Relaxed crystal structures

Ca6TeO6(O2)3 (R-3), relaxed in r2SCAN:
{"group": "R-3", "cell": {"a": 9.856, "c": 9.189}, "sites": [["Ca", "18f", 0.2747, 0.1791, 0.3457], ["Te", "3a", 0, 0, 0], ["O", "18f", 0.1007, 0.2725, 0.3786], ["O", "18f", 0.1828, 0.139, 0.1121]]}

La6ThO10(O2) (C2/m), relaxed in r2SCAN:
{"group": "C2/m", "cell": {"a": 6.909, "b": 3.92, "c": 22.35, "beta": 99.37}, "sites": [["Th", "2a", 0, 0, 0], ["La", "4i", 0.4089, 0, 0.1435], ["La", "4i", 0.1568, 0, 0.2797], ["La", "4i", 0.5628, 0, 0.4201], ["O", "4i", 0.3519, 0, 0.0355], ["O", "4i", 0.0617, 0, 0.1122], ["O", "4i", 0.7826, 0, 0.2116], ["O", "4i", 0.5033, 0, 0.3099], ["O", "4i", 0.2149, 0, 0.3892], ["O", "4i", 0.91, 0, 0.4777]]}

La6ThO10(O2) (P2/m), relaxed in r2SCAN:
{"group": "P2/m", "cell": {"a": 10.091, "b": 3.805, "c": 8.982, "beta": 115.43}, "sites": [["Th", "1a", 0, 0, 0], ["La", "2n", 0.1677, 0.5, 0.4189], ["La", "2m", 0.4353, 0, 0.2704], ["La", "2n", 0.7199, 0.5, 0.1329], ["O", "2m", 0.1998, 0, 0.28], ["O", "2m", 0.2487, 0, 1.0022], ["O", "2n", 0.9755, 0.5, 0.1508], ["O", "2n", 0.4844, 0.5, 0.1528], ["O", "2m", 0.783, 0, 0.37], ["O", "2n", 0.4225, 0.5, 0.4777]]}

Ba6TeO6(O2)3 (R-3), relaxed in r2SCAN:
{"group": "R-3", "cell": {"a": 10.95, "c": 10.081}, "sites": [["Ba", "18f", 0.2736, 0.1708, 0.3485], ["Te", "3a", 0, 0, 0], ["O", "18f", 0.1002, 0.2796, 0.3645], ["O", "18f", 0.1662, 0.1232, 0.1069]]}

Ba6SrO2(O2)5 (Cm), relaxed in r2SCAN:
{"group": "Cm", "cell": {"a": 29.057, "b": 5.354, "c": 4.227, "beta": 93.2}, "sites": [["Ba", "2a", 0, 0, 0], ["Ba", "2a", 0.5739, 0, 0.4071], ["Ba", "2a", 0.1484, 0, 0.8268], ["Ba", "2a", 0.4251, 0, 0.5855], ["Ba", "2a", 0.8516, 0, 0.1857], ["Ba", "2a", 0.7225, 0, 0.2434], ["Sr", "2a", 0.282, 0, 0.7518], ["O", "2a", 0.223, 0, 0.2081], ["O", "2a", 0.7841, 0, 0.753], ["O", "2a", 0.5143, 0, 0.8616], ["O", "2a", 0.4837, 0, 0.1286], ["O", "2a", 0.0903, 0, 0.2773], ["O", "2a", 0.0589, 0, 0.5398], ["O", "2a", 0.663, 0, 0.6826], ["O", "2a", 0.6321, 0, 0.9467], ["O", "2a", 0.9414, 0, 0.4623], ["O", "2a", 0.9113, 0, 0.7321], ["O", "2a", 0.365, 0, 0.0374], ["O", "2a", 0.3335, 0, 0.2991]]}

BaSr6O2(O2)5 (C2/m), relaxed in r2SCAN:
{"group": "C2/m", "cell": {"a": 27.993, "b": 5.079, "c": 4.102, "beta": 94.33}, "sites": [["Ba", "2a", 0, 0, 0], ["Sr", "4i", 0.577, 0, 0.4243], ["Sr", "4i", 0.1481, 0, 0.8414], ["Sr", "4i", 0.7206, 0, 0.2473], ["O", "4i", 0.2201, 0, 0.2242], ["O", "4i", 0.5083, 0, 0.8314], ["O", "4i", 0.0952, 0, 0.2946], ["O", "4i", 0.0629, 0, 0.5625], ["O", "4i", 0.6644, 0, 0.6939], ["O", "4i", 0.6303, 0, 0.9531]]}
